Relaxed surfaces of Te2SiO8 (P21)

Miller indices refer to the conventional cell with roughly a = 9.3 Å, b = 4.7 Å, c = 5.1 Å, beta = 94.5°. A slab's termination, or an adsorbate's site, needn't be the most stable one. Unless it was free, the lattice is the bulk crystal's, which may come from another functional.

A (010) slab (48 O, 6 Si and 12 Te atoms), relaxed in r2SCAN with the first 38 atoms held:
66
Lattice="5.1927 0 0 -0.5559 9.3148 0 0 0 31.289" pbc="T T F"
O 4.85 0.457 11.868
O 3.177 2.969 12.001
O 1.789 5.009 12.046
O 0.66 7.552 12.081
Si 1.584 3.301 12.482
Te 1.305 0.076 12.767
Te 0.414 5.909 12.961
O 1.417 1.868 13.356
O 0.237 4.019 13.567
O 3.947 6.419 13.587
O 2.369 8.854 13.622
O -0.213 8.857 14.326
O 3.977 1.763 14.539
O 2.847 4.306 14.504
O 1.46 6.346 14.459
Si 3.052 6.014 14.94
Te 3.331 9.239 15.225
Te 4.223 3.405 15.419
O 3.22 7.447 15.814
O 0.69 2.896 16.045
O 4.4 5.296 16.026
O 2.267 0.461 16.08
O 4.85 0.457 16.785
O 3.177 2.969 16.917
O 1.789 5.009 16.963
O 0.66 7.552 16.997
Si 1.584 3.301 17.398
Te 1.305 0.076 17.684
Te 0.414 5.909 17.877
O 1.417 1.868 18.272
O 0.237 4.019 18.484
O 3.947 6.419 18.504
O 2.369 8.854 18.539
O -0.213 8.857 19.243
O 2.847 4.306 19.421
O 1.46 6.346 19.376
O 3.977 1.763 19.455
Si 3.052 6.014 19.856
O 0.586 6.069 6.483
O 1.807 5.088 6.827
Te 0.698 5.594 8.305
O 0.143 3.913 8.81
O 4.364 6.577 8.809
O 1.822 6.687 9.287
O 3.884 1.877 9.58
O 2.883 4.543 9.647
Si 3.311 6.13 10.069
Te 3.333 9.227 10.323
Te 4.208 3.439 10.498
O 2.2 0.391 11.07
O 3.247 7.42 11.065
O 0.664 2.881 11.152
O 4.535 5.323 11.154
Te 3.291 9.256 20.146
Te 4.296 3.472 20.32
O 3.163 7.473 20.752
O 4.328 5.292 20.904
O 2.233 0.578 20.983
O 0.777 2.99 21.056
O 4.793 0.436 21.725
Si 1.901 2 21.733
O 3.258 2.903 21.824
O 1.418 1.575 23.242
O 0.842 7.864 23.313
Te -0.189 9.298 23.434
O 4.323 0.323 24.652

A (110) slab (48 O, 6 Si and 12 Te atoms), relaxed in r2SCAN with the first 30 atoms held:
66
Lattice="5.1927 0 0 -0.5559 10.5326 0 0 0 28.6801" pbc="T T F"
O 3.421 7.817 11.478
O -0.319 10.267 11.672
Te 0.414 1.689 12.018
O 0.66 3.552 12.006
O 1.712 5.947 12.233
O 2.292 10.083 12.634
O 3.947 1.847 12.81
O 4.294 5.615 12.854
Te 3.667 8.86 13.023
O 0.134 8.117 13.339
O 1.46 1.375 13.546
Te 0.749 4.858 13.471
Si 3.052 0.858 13.817
O 2.369 3.984 13.977
O 2.621 7.774 14.144
O 3.844 10.248 14.441
O 4.98 3.659 14.601
Si 1.029 7.843 14.724
O 0.861 6.168 14.828
O 1.234 9.557 15.136
O 3.22 1.717 15.259
Te 3.331 3.576 15.574
O 3.421 5.523 15.826
O -0.319 7.972 16.02
O 0.66 1.258 16.354
Te -0.142 9.927 16.365
O 1.712 3.652 16.581
O 2.292 7.788 16.982
O 4.294 3.32 17.202
O 3.391 10.085 17.157
O 3.605 10.436 6.953
O 0.846 5.807 7.488
Te 0.703 3.984 7.598
O 2.873 1.872 8.352
O 4.177 4.043 8.364
Te 4.103 0.457 8.639
O 0.038 10.239 9.057
O 1.659 3.751 9.19
Te 0.788 7.26 9.178
Si 3.249 3.148 9.438
O 2.451 6.404 9.584
O 2.508 9.888 9.716
O 4.46 1.937 10.102
O -0.214 5.998 10.181
Si 0.964 10.092 10.449
O 0.879 8.436 10.692
O 1.8 1.254 10.798
O 3.349 4.037 10.874
Te 3.352 5.886 11.221
Te 3.739 6.63 17.364
Te 0.735 2.532 17.827
O 0.213 5.894 17.755
O 0.932 9.618 17.892
Si 2.547 9.061 18.15
O 2.406 1.768 18.382
O 2.778 5.461 18.518
O 3.823 7.981 18.707
O 4.95 1.371 18.964
Si 1.211 5.465 18.984
O 0.842 3.861 19.168
O 2.632 9.851 19.655
O 1.167 7.087 19.866
Te 3.28 1.147 19.992
O 0.949 5.935 20.606
O 1.915 1.537 21.166
O 4.317 1.5 21.466
